Relaxed surfaces of La3Au7Ge4 (C2/m)

Miller indices refer to the conventional cell with roughly a = 16.6 Å, b = 4.5 Å, c = 9.8 Å, beta = 125.4°. A slab's termination, or an adsorbate's site, needn't be the most stable one. Unless it was free, the lattice is the bulk crystal's, which may come from another functional.

A (100) slab (14 Au, 8 Ge and 6 La atoms), relaxed in RPBE:
28
Lattice="4.5541 0 0 0 9.8965 0 0 0 27.6524" pbc="T T F"
Ge 0 3.39 7.611
La 0 0.121 8.059
Au 2.277 2.353 8.362
Au 0 5.815 8.352
Ge 2.277 7.951 8.809
Au 0 2.341 10.248
La 2.277 4.986 10.408
Au 0 7.85 10.391
Au 2.277 0.142 10.55
Ge 2.277 2.256 12.219
Au 2.277 7.578 12.357
Ge 0 6.297 12.746
Au 0 3.666 12.755
La 0 0.069 12.992
La 2.277 5.077 14.66
Au 2.277 1.479 14.898
Ge 2.277 8.745 14.907
Au 0 7.464 15.295
Ge 0 2.89 15.433
Au 0 5.004 17.103
La 0 0.159 17.244
Au 2.277 7.193 17.262
Au 2.277 2.804 17.404
Ge 0 7.091 18.843
Au 0 2.792 19.29
Au 2.277 9.227 19.301
La 2.277 5.025 19.593
Ge 2.277 1.756 20.042

A (100) slab with O added as an adsorbate (28 Au, 16 Ge, 12 La and 1 O atoms), relaxed in RPBE with the first 38 atoms held:
57
Lattice="9.1082 0 0 0 9.8965 0 0 0 27.6524" pbc="T T F"
Ge 0 3.39 6.361
Ge 4.554 3.39 6.361
La 0 0.121 6.809
La 4.554 0.121 6.809
Au 2.277 2.353 7.112
Au 6.831 2.353 7.112
Au 0 5.815 7.102
Au 4.554 5.815 7.102
Ge 2.277 7.951 7.559
Ge 6.831 7.951 7.559
Au 0 2.341 8.998
Au 4.554 2.341 8.998
Au 0 7.85 9.141
Au 4.554 7.85 9.141
La 2.277 4.986 9.158
La 6.831 4.986 9.158
Au 2.277 0.142 9.3
Au 6.831 0.142 9.3
Ge 2.277 2.256 10.969
Ge 6.831 2.256 10.969
Au 2.277 7.578 11.107
Au 6.831 7.578 11.107
Au 0 3.666 11.505
Au 4.554 3.666 11.505
Ge 0 6.297 11.496
Ge 4.554 6.297 11.496
La 0 0.069 11.742
La 4.554 0.069 11.742
La 2.277 5.077 13.41
La 6.831 5.077 13.41
Au 2.277 1.479 13.648
Au 6.831 1.479 13.648
Ge 2.277 8.745 13.657
Ge 6.831 8.745 13.657
Au 0 7.464 14.045
Au 4.554 7.464 14.045
Ge 0 2.89 14.183
Ge 4.554 2.89 14.183
La 4.552 0.241 15.887
Au 9.106 4.787 15.909
Au 4.556 5.01 15.854
La 0.001 0.172 15.982
Au 2.512 7.297 16.074
Au 6.593 7.29 16.075
Au 2.238 2.743 16.232
Au 6.866 2.738 16.232
Ge 9.105 7.098 16.87
Ge 4.55 6.965 17.812
Au 4.55 2.935 17.945
Au 9.104 2.333 18.168
Au 2.783 9.24 18.205
Au 6.3 9.231 18.212
La 1.895 5.055 18.637
La 7.208 5.052 18.641
Ge 6.686 1.746 18.873
Ge 2.412 1.751 18.879
O 9.105 5.173 19.634

A (100) slab with O added as an adsorbate (28 Au, 16 Ge, 12 La and 1 O atoms), relaxed in RPBE with the first 38 atoms held:
57
Lattice="9.1082 0 0 0 9.8965 0 0 0 27.6524" pbc="T T F"
Ge 0 3.39 6.361
Ge 4.554 3.39 6.361
La 0 0.121 6.809
La 4.554 0.121 6.809
Au 2.277 2.353 7.112
Au 6.831 2.353 7.112
Au 0 5.815 7.102
Au 4.554 5.815 7.102
Ge 2.277 7.951 7.559
Ge 6.831 7.951 7.559
Au 0 2.341 8.998
Au 4.554 2.341 8.998
Au 0 7.85 9.141
Au 4.554 7.85 9.141
La 2.277 4.986 9.158
La 6.831 4.986 9.158
Au 2.277 0.142 9.3
Au 6.831 0.142 9.3
Ge 2.277 2.256 10.969
Ge 6.831 2.256 10.969
Au 2.277 7.578 11.107
Au 6.831 7.578 11.107
Au 0 3.666 11.505
Au 4.554 3.666 11.505
Ge 0 6.297 11.496
Ge 4.554 6.297 11.496
La 0 0.069 11.742
La 4.554 0.069 11.742
La 2.277 5.077 13.41
La 6.831 5.077 13.41
Au 2.277 1.479 13.648
Au 6.831 1.479 13.648
Ge 2.277 8.745 13.657
Ge 6.831 8.745 13.657
Au 0 7.464 14.045
Au 4.554 7.464 14.045
Ge 0 2.89 14.183
Ge 4.554 2.89 14.183
Au 0.089 5.058 15.762
La 4.436 0.167 15.944
La 8.97 0.201 15.927
Au 4.643 4.995 15.859
Au 2.5 7.125 16.122
Au 6.843 7.084 16.053
Au 2.21 2.876 16.163
Au 6.931 2.856 16.155
Ge 0.118 7.276 17.342
Ge 4.708 6.992 17.743
Au 4.577 2.813 17.89
Au 2.122 9.307 18.015
Au 0.037 2.51 18.138
Au 6.436 9.195 18.073
La 2.161 5.03 18.482
La 7.168 4.98 18.477
Ge 6.758 1.717 18.787
Ge 2.394 1.774 18.867
O 0.107 5.995 18.913

A (100) slab (28 Au, 16 Ge and 12 La atoms), relaxed in RPBE with the first 38 atoms held:
56
Lattice="9.1082 0 0 0 9.8965 0 0 0 27.6524" pbc="T T F"
Ge 0 3.39 6.361
Ge 4.554 3.39 6.361
La 0 0.121 6.809
La 4.554 0.121 6.809
Au 2.277 2.353 7.112
Au 6.831 2.353 7.112
Au 0 5.815 7.102
Au 4.554 5.815 7.102
Ge 2.277 7.951 7.559
Ge 6.831 7.951 7.559
Au 0 2.341 8.998
Au 4.554 2.341 8.998
Au 0 7.85 9.141
Au 4.554 7.85 9.141
La 2.277 4.986 9.158
La 6.831 4.986 9.158
Au 2.277 0.142 9.3
Au 6.831 0.142 9.3
Ge 2.277 2.256 10.969
Ge 6.831 2.256 10.969
Au 2.277 7.578 11.107
Au 6.831 7.578 11.107
Au 0 3.666 11.505
Au 4.554 3.666 11.505
Ge 0 6.297 11.496
Ge 4.554 6.297 11.496
La 0 0.069 11.742
La 4.554 0.069 11.742
La 2.277 5.077 13.41
La 6.831 5.077 13.41
Au 2.277 1.479 13.648
Au 6.831 1.479 13.648
Ge 2.277 8.745 13.657
Ge 6.831 8.745 13.657
Au 0 7.464 14.045
Au 4.554 7.464 14.045
Ge 0 2.89 14.183
Ge 4.554 2.89 14.183
Au 4.546 5.01 15.836
Au 9.103 4.995 15.86
La 0.023 0.164 16.016
La 4.576 0.172 15.986
Au 2.274 7.174 16.002
Au 6.818 7.173 16.001
Au 2.192 2.791 16.16
Au 6.93 2.787 16.163
Ge 4.546 7.058 17.615
Ge 9.101 7.1 17.583
Au 4.559 2.862 17.935
Au 2.358 9.183 18.039
Au 6.831 9.184 18.038
La 2.233 4.999 18.342
La 6.865 5 18.342
Au 0.004 2.685 18.41
Ge 2.368 1.725 18.732
Ge 6.751 1.724 18.736

A (100) slab with CO added as an adsorbate (28 Au, 1 C, 16 Ge, 12 La and 1 O atoms), relaxed in RPBE with the first 38 atoms held:
58
Lattice="9.1082 0 0 0 9.8965 0 0 0 27.6524" pbc="T T F"
Ge 0 3.39 6.361
Ge 4.554 3.39 6.361
La 0 0.121 6.809
La 4.554 0.121 6.809
Au 2.277 2.353 7.112
Au 6.831 2.353 7.112
Au 0 5.815 7.102
Au 4.554 5.815 7.102
Ge 2.277 7.951 7.559
Ge 6.831 7.951 7.559
Au 0 2.341 8.998
Au 4.554 2.341 8.998
Au 0 7.85 9.141
Au 4.554 7.85 9.141
La 2.277 4.986 9.158
La 6.831 4.986 9.158
Au 2.277 0.142 9.3
Au 6.831 0.142 9.3
Ge 2.277 2.256 10.969
Ge 6.831 2.256 10.969
Au 2.277 7.578 11.107
Au 6.831 7.578 11.107
Au 0 3.666 11.505
Au 4.554 3.666 11.505
Ge 0 6.297 11.496
Ge 4.554 6.297 11.496
La 0 0.069 11.742
La 4.554 0.069 11.742
La 2.277 5.077 13.41
La 6.831 5.077 13.41
Au 2.277 1.479 13.648
Au 6.831 1.479 13.648
Ge 2.277 8.745 13.657
Ge 6.831 8.745 13.657
Au 0 7.464 14.045
Au 4.554 7.464 14.045
Ge 0 2.89 14.183
Ge 4.554 2.89 14.183
Au 0.066 5.002 15.795
Au 4.629 5.001 15.838
La 4.373 0.157 15.971
La 8.909 0.203 16.011
Au 2.392 7.186 16.027
Au 6.882 7.163 16.034
Au 2.227 2.776 16.176
Au 6.75 2.78 16.169
Ge 0.088 7.083 17.468
Ge 4.629 7.04 17.592
Au 4.488 2.754 18.048
Au 9.055 2.784 18.021
Au 1.985 9.232 18.036
Au 6.462 9.209 18.051
La 6.904 5.001 18.494
La 2.219 5.062 18.486
Ge 2.202 1.739 18.804
Ge 6.773 1.726 18.77
C 0.19 5.493 19.91
O 8.305 5.633 20.585

A (100) slab (28 Au, 16 Ge and 12 La atoms), relaxed in RPBE with the first 38 atoms held:
56
Lattice="9.1082 0 0 0 9.8965 0 0 0 27.6524" pbc="T T F"
Ge 0 3.39 6.361
Ge 4.554 3.39 6.361
La 0 0.121 6.809
La 4.554 0.121 6.809
Au 2.277 2.353 7.112
Au 6.831 2.353 7.112
Au 0 5.815 7.102
Au 4.554 5.815 7.102
Ge 2.277 7.951 7.559
Ge 6.831 7.951 7.559
Au 0 2.341 8.998
Au 4.554 2.341 8.998
Au 0 7.85 9.141
Au 4.554 7.85 9.141
La 2.277 4.986 9.158
La 6.831 4.986 9.158
Au 2.277 0.142 9.3
Au 6.831 0.142 9.3
Ge 2.277 2.256 10.969
Ge 6.831 2.256 10.969
Au 2.277 7.578 11.107
Au 6.831 7.578 11.107
Au 0 3.666 11.505
Au 4.554 3.666 11.505
Ge 0 6.297 11.496
Ge 4.554 6.297 11.496
La 0 0.069 11.742
La 4.554 0.069 11.742
La 2.277 5.077 13.41
La 6.831 5.077 13.41
Au 2.277 1.479 13.648
Au 6.831 1.479 13.648
Ge 2.277 8.745 13.657
Ge 6.831 8.745 13.657
Au 0 7.464 14.045
Au 4.554 7.464 14.045
Ge 0 2.89 14.183
Ge 4.554 2.89 14.183
Au 4.518 5.008 15.851
Au 9.079 5.007 15.852
La 0.101 0.157 15.996
La 4.654 0.158 15.99
Au 2.239 7.197 16.016
Au 6.793 7.193 16.015
Au 2.299 2.806 16.15
Au 6.855 2.811 16.149
Ge 4.517 7.082 17.604
Ge 9.075 7.087 17.605
Au 0.017 2.783 18.049
Au 4.572 2.788 18.044
Au 7.006 9.221 18.05
Au 2.472 9.217 18.055
La 2.25 5.021 18.344
La 6.807 5.023 18.342
Ge 2.303 1.75 18.772
Ge 6.853 1.752 18.776

A (51-2) slab (28 Au, 16 Ge and 12 La atoms), relaxed in RPBE:
56
Lattice="8.7755 0 0 -3.2912 13.041 0 0 0 25.2528" pbc="T T F"
Ge 2.49 11.621 7.72
Ge 4.608 7.58 8.215
Au 1.702 2.981 8.344
La 1.385 8.621 8.319
Au 6.112 1.019 8.377
Ge 0.706 5.53 8.447
Au 7.747 3.534 8.665
Au 6.996 6.479 8.673
Au -1.848 9.394 8.69
Au -0.006 11.476 8.653
La -3.09 12.83 8.722
Ge 3.342 1.086 8.872
La 4.676 4.202 8.878
Au 4.106 10.069 9.222
Au 3.009 6.575 10.234
Ge 6.849 2.067 10.693
Au 0.254 6.732 11.02
La 2.184 12.146 11.111
Ge 5.666 11.017 11.246
Au -1.002 13.039 11.21
Au 6.869 4.66 11.322
Ge 2.13 8.972 11.327
Au 4.197 2.143 11.364
La 1.18 3.503 11.43
La 5.83 7.799 11.377
Au -0.416 9.991 11.433
Ge 4.108 4.786 11.882
Au 8.395 0.517 12.116
Au 3.926 9.92 13.137
Ge -0.563 5.65 13.371
Au 3.961 0.446 13.82
La 2.365 6.934 13.823
Ge 1.416 1.465 13.926
La 6.491 2.637 13.876
Au 5.451 5.777 13.931
Au -0.652 8.294 13.888
Au 1.255 10.439 14.043
Ge 3.363 12.461 14.007
La -1.93 11.331 14.142
Au 3.291 3.705 14.233
Ge 5.472 8.37 14.559
Au 0.536 3.862 15.019
Au 8.215 0.368 16.031
La -1.131 6.235 16.374
Ge 0.203 9.351 16.381
La 3.344 10.648 16.531
Au 5.394 1.043 16.563
Au 5.325 3.958 16.58
Au 4.573 6.902 16.588
Au 0.26 12.002 16.6
Ge 2.839 4.906 16.806
La 2.16 1.816 16.933
Au 1.843 7.456 16.909
Au 6.209 9.418 16.875
Ge 7.712 2.857 17.038
Ge -2.237 11.856 17.533

A (51-2) slab with H added as an adsorbate (28 Au, 16 Ge, 1 H and 12 La atoms), relaxed in RPBE with the first 28 atoms held:
57
Lattice="8.7755 0 0 -3.2912 13.041 0 0 0 25.2528" pbc="T T F"
Ge 2.49 11.621 6.47
Ge 4.608 7.58 6.965
Au 6.112 1.019 7.127
Au 1.702 2.981 7.094
La 1.385 8.621 7.069
Ge 0.706 5.53 7.197
Au 7.747 3.534 7.415
Au 6.996 6.479 7.423
Au -1.848 9.394 7.44
Au -0.006 11.476 7.403
La -3.09 12.83 7.472
Ge 3.342 1.086 7.622
La 4.676 4.202 7.628
Au 4.106 10.069 7.972
Au 3.009 6.575 8.984
Ge 6.849 2.067 9.443
Au 0.254 6.732 9.77
La 2.184 12.146 9.861
Ge 5.666 11.017 9.996
Au -1.002 13.039 9.96
Au 4.197 2.143 10.114
Au 6.869 4.66 10.072
La 5.83 7.799 10.127
Ge 2.13 8.972 10.077
La 1.18 3.503 10.18
Au -0.416 9.991 10.183
Ge 4.108 4.786 10.632
Au 8.395 0.517 10.866
Au 3.92 9.938 11.883
Ge -0.572 5.678 12.112
Au 3.977 0.432 12.562
Ge 1.452 1.462 12.642
La 6.499 2.639 12.642
La 2.358 6.924 12.553
Au 5.449 5.767 12.684
Au -0.668 8.314 12.681
Au 1.219 10.45 12.76
Ge 3.369 12.468 12.762
Au 3.315 3.714 12.993
La -1.956 11.339 12.951
Ge 5.442 8.345 13.283
Au 0.56 3.882 13.704
Au 8.106 0.42 14.81
La -1.078 6.209 15.142
Ge 0.231 9.313 15.204
La 3.333 10.517 15.198
Au 5.293 1.064 15.312
Au 5.402 3.951 15.361
Au 4.628 6.893 15.355
Au 0.281 11.95 15.392
La 2.162 1.871 15.62
Ge 2.929 4.907 15.579
Au 6.284 9.313 15.616
Au 1.881 7.405 15.65
Ge 7.813 2.909 15.762
Ge -2.28 11.834 16.085
H -2.386 12.073 17.64

A (51-2) slab with H added as an adsorbate (28 Au, 16 Ge, 1 H and 12 La atoms), relaxed in RPBE with the first 28 atoms held:
57
Lattice="8.7755 0 0 -3.2912 13.041 0 0 0 25.2528" pbc="T T F"
Ge 2.49 11.621 6.47
Ge 4.608 7.58 6.965
Au 6.112 1.019 7.127
Au 1.702 2.981 7.094
La 1.385 8.621 7.069
Ge 0.706 5.53 7.197
Au 7.747 3.534 7.415
Au 6.996 6.479 7.423
Au -1.848 9.394 7.44
Au -0.006 11.476 7.403
La -3.09 12.83 7.472
Ge 3.342 1.086 7.622
La 4.676 4.202 7.628
Au 4.106 10.069 7.972
Au 3.009 6.575 8.984
Ge 6.849 2.067 9.443
Au 0.254 6.732 9.77
La 2.184 12.146 9.861
Ge 5.666 11.017 9.996
Au -1.002 13.039 9.96
Au 4.197 2.143 10.114
Au 6.869 4.66 10.072
La 5.83 7.799 10.127
Ge 2.13 8.972 10.077
La 1.18 3.503 10.18
Au -0.416 9.991 10.183
Ge 4.108 4.786 10.632
Au 8.395 0.517 10.866
Au 3.924 9.94 11.888
Ge -0.549 5.671 12.117
Au 3.94 0.476 12.578
La 6.491 2.656 12.622
La 2.384 6.934 12.564
Au -0.604 8.328 12.648
Ge 1.399 1.459 12.676
Au 5.467 5.789 12.678
Au 1.27 10.525 12.827
Ge 3.312 12.481 12.794
La -1.894 11.336 12.894
Au 3.308 3.678 12.987
Ge 5.498 8.382 13.288
Au 0.536 3.842 13.736
Au 8.263 0.319 14.739
La -1.072 6.24 15.125
Ge 0.241 9.32 15.164
Au 5.339 4.034 15.318
Au 4.632 6.927 15.344
La 3.456 10.52 15.264
Au 0.357 11.904 15.436
Ge 2.86 4.909 15.546
Au 5.692 1.185 15.602
La 2.21 1.796 15.647
Au 6.306 9.383 15.615
Au 1.902 7.445 15.651
Ge 7.747 2.903 15.805
H 4.315 0.362 16.297
Ge -2.209 11.851 16.253

A (51-2) slab with H added as an adsorbate (28 Au, 16 Ge, 1 H and 12 La atoms), relaxed in RPBE with the first 28 atoms held:
57
Lattice="8.7755 0 0 -3.2912 13.041 0 0 0 25.2528" pbc="T T F"
Ge 2.49 11.621 6.47
Ge 4.608 7.58 6.965
Au 6.112 1.019 7.127
Au 1.702 2.981 7.094
La 1.385 8.621 7.069
Ge 0.706 5.53 7.197
Au 7.747 3.534 7.415
Au 6.996 6.479 7.423
Au -1.848 9.394 7.44
Au -0.006 11.476 7.403
La -3.09 12.83 7.472
Ge 3.342 1.086 7.622
La 4.676 4.202 7.628
Au 4.106 10.069 7.972
Au 3.009 6.575 8.984
Ge 6.849 2.067 9.443
Au 0.254 6.732 9.77
La 2.184 12.146 9.861
Ge 5.666 11.017 9.996
Au -1.002 13.039 9.96
Au 4.197 2.143 10.114
Au 6.869 4.66 10.072
La 5.83 7.799 10.127
Ge 2.13 8.972 10.077
La 1.18 3.503 10.18
Au -0.416 9.991 10.183
Ge 4.108 4.786 10.632
Au 8.395 0.517 10.866
Au 3.908 9.929 11.845
Ge -0.592 5.641 12.13
Au 3.991 0.407 12.564
Ge 1.459 1.415 12.638
La 6.521 2.633 12.636
La 2.369 6.929 12.576
Au 5.433 5.801 12.75
Au -0.709 8.253 12.688
Ge 3.384 12.442 12.744
Au 1.225 10.408 12.777
La -1.963 11.28 12.917
Au 3.352 3.647 12.96
Ge 5.39 8.377 13.318
Au 0.593 3.84 13.689
Au 8.17 0.366 14.784
Ge 0.204 9.282 15.113
La -1.038 6.133 15.186
Au 5.333 0.949 15.305
Au 5.379 3.835 15.346
La 3.338 10.61 15.26
Au 0.219 11.92 15.385
Ge 2.886 4.835 15.475
La 2.155 1.768 15.649
Au 4.656 6.709 15.573
Au 1.929 7.45 15.625
Ge 7.817 2.848 15.741
Au 6.225 9.31 15.73
Ge -2.308 11.775 16.206
H 5.97 7.603 16.486

A (100) slab with H added as an adsorbate (28 Au, 16 Ge, 1 H and 12 La atoms), relaxed in RPBE with the first 28 atoms held:
57
Lattice="9.1082 0 0 0 9.8965 0 0 0 27.6524" pbc="T T F"
Ge 0 3.39 6.361
Ge 4.554 3.39 6.361
La 0 0.121 6.809
La 4.554 0.121 6.809
Au 2.277 2.353 7.112
Au 6.831 2.353 7.112
Au 0 5.815 7.102
Au 4.554 5.815 7.102
Ge 2.277 7.951 7.559
Ge 6.831 7.951 7.559
Au 0 2.341 8.998
Au 4.554 2.341 8.998
Au 0 7.85 9.141
Au 4.554 7.85 9.141
La 2.277 4.986 9.158
La 6.831 4.986 9.158
Au 2.277 0.142 9.3
Au 6.831 0.142 9.3
Ge 2.277 2.256 10.969
Ge 6.831 2.256 10.969
Au 2.277 7.578 11.107
Au 6.831 7.578 11.107
Au 0 3.666 11.505
Au 4.554 3.666 11.505
Ge 0 6.297 11.496
Ge 4.554 6.297 11.496
La 0 0.069 11.742
La 4.554 0.069 11.742
La 2.254 5.062 13.409
La 6.855 5.062 13.409
Au 2.279 1.422 13.628
Au 6.829 1.422 13.628
Ge 2.292 8.696 13.641
Ge 6.816 8.696 13.641
Ge 0 2.74 14.083
Au 4.554 7.465 14.088
Ge 4.554 2.903 14.167
Au 0 7.609 14.19
Au 0 4.687 15.852
Au 4.554 5.014 15.873
La 4.554 0.219 15.956
Au 2.29 7.059 15.996
Au 6.818 7.059 15.996
Au 2.434 2.771 16.104
Au 6.674 2.771 16.104
La 0 0.345 16.339
Ge 0 6.857 17.352
Ge 4.554 6.987 17.796
Au 2.627 9.003 18.063
Au 6.481 9.003 18.063
La 2.257 4.799 18.387
La 6.851 4.799 18.387
Ge 2.195 1.587 18.451
Ge 6.913 1.587 18.451
Au 4.554 2.381 18.913
Au 0 2.679 19.116
H 0 4.291 19.797

A (100) slab with H added as an adsorbate (28 Au, 16 Ge, 1 H and 12 La atoms), relaxed in RPBE with the first 28 atoms held:
57
Lattice="9.1082 0 0 0 9.8965 0 0 0 27.6524" pbc="T T F"
Ge 0 3.39 6.361
Ge 4.554 3.39 6.361
La 0 0.121 6.809
La 4.554 0.121 6.809
Au 2.277 2.353 7.112
Au 6.831 2.353 7.112
Au 0 5.815 7.102
Au 4.554 5.815 7.102
Ge 2.277 7.951 7.559
Ge 6.831 7.951 7.559
Au 0 2.341 8.998
Au 4.554 2.341 8.998
Au 0 7.85 9.141
Au 4.554 7.85 9.141
La 2.277 4.986 9.158
La 6.831 4.986 9.158
Au 2.277 0.142 9.3
Au 6.831 0.142 9.3
Ge 2.277 2.256 10.969
Ge 6.831 2.256 10.969
Au 2.277 7.578 11.107
Au 6.831 7.578 11.107
Au 0 3.666 11.505
Au 4.554 3.666 11.505
Ge 0 6.297 11.496
Ge 4.554 6.297 11.496
La 0 0.069 11.742
La 4.554 0.069 11.742
La 2.261 5.061 13.478
La 6.848 5.061 13.478
Au 2.325 1.482 13.68
Au 6.783 1.482 13.68
Ge 2.268 8.751 13.703
Ge 6.84 8.751 13.703
Ge 0 2.638 13.968
Au 0 7.387 14.009
Au 4.554 7.401 13.969
Ge 4.554 2.907 14.166
La 4.554 0.152 15.874
Au 0 4.356 15.85
Au 4.554 4.999 15.916
La 0 0.035 16.035
Au 2.51 7.299 16.077
Au 6.598 7.299 16.077
Au 2.354 2.611 16.275
Au 6.755 2.611 16.275
Ge 0 6.734 16.747
Ge 4.554 7.011 17.864
Au 4.554 2.933 18.084
Au 0 2.413 18.221
Au 2.801 9.238 18.248
Au 6.308 9.238 18.248
La 2.027 5.022 18.433
La 7.081 5.022 18.433
Ge 2.386 1.745 18.926
Ge 6.722 1.745 18.926
H 0 5.257 19.54

A (100) slab with H added as an adsorbate (28 Au, 16 Ge, 1 H and 12 La atoms), relaxed in RPBE with the first 28 atoms held:
57
Lattice="9.1082 0 0 0 9.8965 0 0 0 27.6524" pbc="T T F"
Ge 0 3.39 6.361
Ge 4.554 3.39 6.361
La 0 0.121 6.809
La 4.554 0.121 6.809
Au 2.277 2.353 7.112
Au 6.831 2.353 7.112
Au 0 5.815 7.102
Au 4.554 5.815 7.102
Ge 2.277 7.951 7.559
Ge 6.831 7.951 7.559
Au 0 2.341 8.998
Au 4.554 2.341 8.998
Au 0 7.85 9.141
Au 4.554 7.85 9.141
La 2.277 4.986 9.158
La 6.831 4.986 9.158
Au 2.277 0.142 9.3
Au 6.831 0.142 9.3
Ge 2.277 2.256 10.969
Ge 6.831 2.256 10.969
Au 2.277 7.578 11.107
Au 6.831 7.578 11.107
Au 0 3.666 11.505
Au 4.554 3.666 11.505
Ge 0 6.297 11.496
Ge 4.554 6.297 11.496
La 0 0.069 11.742
La 4.554 0.069 11.742
La 2.277 5.058 13.379
La 6.831 5.07 13.386
Au 6.831 1.453 13.646
Ge 2.277 8.737 13.646
Au 2.277 1.457 13.699
Ge 6.831 8.728 13.666
Au 4.56 7.473 14.034
Au 9.102 7.473 14.034
Ge 4.572 2.888 14.216
Ge 9.09 2.888 14.216
Au 4.59 5.064 15.911
Au 9.073 5.064 15.911
Au 2.277 7.075 15.904
La 4.56 0.142 16.015
La 9.103 0.142 16.015
Au 2.277 3.145 16.008
Au 6.831 7.141 15.999
Au 6.831 2.882 16.112
Ge 4.57 7.169 17.727
Ge 9.092 7.169 17.727
Au 0.077 2.743 17.98
Au 4.477 2.743 17.98
Au 2.277 8.947 18.028
Au 6.831 9.172 18.04
La 6.831 5.017 18.362
La 2.277 5.134 18.357
Ge 2.277 1.52 18.598
Ge 6.831 1.754 18.629
H 2.277 1.665 20.172

A (100) slab (28 Au, 16 Ge and 12 La atoms), relaxed in RPBE with the first 28 atoms held:
56
Lattice="9.1082 0 0 0 9.8965 0 0 0 27.6524" pbc="T T F"
Ge 0 3.39 6.361
Ge 4.554 3.39 6.361
La 0 0.121 6.809
La 4.554 0.121 6.809
Au 2.277 2.353 7.112
Au 6.831 2.353 7.112
Au 0 5.815 7.102
Au 4.554 5.815 7.102
Ge 2.277 7.951 7.559
Ge 6.831 7.951 7.559
Au 0 2.341 8.998
Au 4.554 2.341 8.998
Au 0 7.85 9.141
Au 4.554 7.85 9.141
La 2.277 4.986 9.158
La 6.831 4.986 9.158
Au 2.277 0.142 9.3
Au 6.831 0.142 9.3
Ge 2.277 2.256 10.969
Ge 6.831 2.256 10.969
Au 2.277 7.578 11.107
Au 6.831 7.578 11.107
Au 0 3.666 11.505
Au 4.554 3.666 11.505
Ge 0 6.297 11.496
Ge 4.554 6.297 11.496
La 0 0.069 11.742
La 4.554 0.069 11.742
La 2.278 5.062 13.398
La 6.831 5.062 13.398
Au 2.278 1.445 13.617
Au 6.831 1.445 13.617
Ge 2.276 8.717 13.658
Ge 6.832 8.717 13.658
Au 0 7.504 14.082
Au 4.554 7.51 14.08
Ge 4.554 2.846 14.163
Ge 0 2.855 14.164
Au 0 4.95 15.848
Au 4.554 4.93 15.85
Au 2.281 7.098 15.989
Au 6.827 7.098 15.989
La 0 0.221 16.056
La 4.554 0.216 16.065
Au 2.262 2.79 16.095
Au 6.846 2.79 16.095
Ge 0 7.029 17.583
Ge 4.554 7.019 17.573
Au 2.264 9.079 18.022
Au 6.844 9.079 18.022
La 2.275 4.839 18.319
La 6.834 4.839 18.319
Ge 2.276 1.682 18.471
Ge 6.832 1.682 18.471
Au 0 2.554 19.085
Au 4.554 2.552 19.08

A (100) slab with N added as an adsorbate (28 Au, 16 Ge, 12 La and 1 N atoms), relaxed in RPBE with the first 38 atoms held:
57
Lattice="9.1082 0 0 0 9.8965 0 0 0 27.6524" pbc="T T F"
Ge 0 3.39 6.361
Ge 4.554 3.39 6.361
La 0 0.121 6.809
La 4.554 0.121 6.809
Au 2.277 2.353 7.112
Au 6.831 2.353 7.112
Au 0 5.815 7.102
Au 4.554 5.815 7.102
Ge 2.277 7.951 7.559
Ge 6.831 7.951 7.559
Au 0 2.341 8.998
Au 4.554 2.341 8.998
Au 0 7.85 9.141
Au 4.554 7.85 9.141
La 2.277 4.986 9.158
La 6.831 4.986 9.158
Au 2.277 0.142 9.3
Au 6.831 0.142 9.3
Ge 2.277 2.256 10.969
Ge 6.831 2.256 10.969
Au 2.277 7.578 11.107
Au 6.831 7.578 11.107
Au 0 3.666 11.505
Au 4.554 3.666 11.505
Ge 0 6.297 11.496
Ge 4.554 6.297 11.496
La 0 0.069 11.742
La 4.554 0.069 11.742
La 2.277 5.077 13.41
La 6.831 5.077 13.41
Au 2.277 1.479 13.648
Au 6.831 1.479 13.648
Ge 2.277 8.745 13.657
Ge 6.831 8.745 13.657
Au 0 7.464 14.045
Au 4.554 7.464 14.045
Ge 0 2.89 14.183
Ge 4.554 2.89 14.183
Au 0.091 5.11 15.731
Au 4.633 5.004 15.827
La 4.431 0.169 15.937
La 8.98 0.156 15.934
Au 2.438 7.109 16.11
Au 6.869 7.073 16.063
Au 6.973 2.846 16.166
Au 2.14 2.872 16.169
Ge 0.091 7.327 17.518
Ge 4.68 7.006 17.672
Au 4.558 2.808 17.814
Au 2.153 9.289 18.027
Au 6.438 9.186 18.056
Au 0.019 2.444 18.166
La 2.12 5.032 18.541
La 7.159 4.986 18.542
Ge 6.718 1.705 18.783
N 0.079 5.955 18.849
Ge 2.404 1.761 18.861

A (001) slab (28 Au, 16 Ge and 12 La atoms), relaxed in r2SCAN:
56
Lattice="8.5855 0 0 2.3325 8.6407 0 0 0 31.4853" pbc="T T F"
Au 1.755 4.162 8.724
Au 2.621 8.532 8.688
Au 6.257 0.638 8.755
Ge 3.271 6.139 8.993
Ge 1.991 1.686 9.057
La 4.718 3.37 9.421
Au 9.187 6.546 9.424
La 5.89 7.683 9.388
Au 8.156 2.678 9.514
Ge 7.116 5.047 10.398
Ge 5.449 0.844 11.104
Au 4.152 5.842 11.447
Au 2.958 1.509 11.47
La 0.011 0.009 11.777
La 1.291 4.306 11.868
Au 7.941 7.072 11.94
Au 6.778 2.855 11.979
Ge 4.211 3.497 12.841
Ge 5.201 7.863 13.071
Au 2.086 1.608 14.146
Ge 8.149 2.469 14.122
Ge 9.261 6.745 14.124
La 6.482 5.222 14.184
Au 3.352 6.176 14.159
La 5.332 0.854 14.278
Au 8.436 0.011 15.036
Au 9.725 4.359 15.008
Au 3.901 3.563 15.559
Au 5.09 7.915 15.926
Au 6.809 2.826 16.449
Au 7.852 7.119 16.477
La 1.327 1.984 17.208
Au 4.573 1.23 17.339
Au 5.64 5.303 17.326
La 2.509 6.256 17.301
Ge 7.095 0.369 17.364
Ge 8.316 4.734 17.361
Ge 3.791 3.615 18.414
Ge 4.78 7.982 18.644
Au 9.635 4.406 19.545
Au 10.799 8.623 19.507
La 7.7 7.172 19.617
La 6.648 2.829 19.708
Au 3.701 1.329 20.015
Au 4.84 5.637 20.038
Ge 1.21 1.994 20.381
Ge 1.876 6.431 21.087
Au 7.088 0.159 21.971
La 3.101 3.796 22.098
Au 8.39 4.933 22.061
La 4.274 8.108 22.064
Ge 4.668 1.151 22.428
Ge 5.72 5.34 22.492
Au 8.987 2.2 22.73
Au 6.371 2.946 22.797
Au 7.236 7.317 22.761
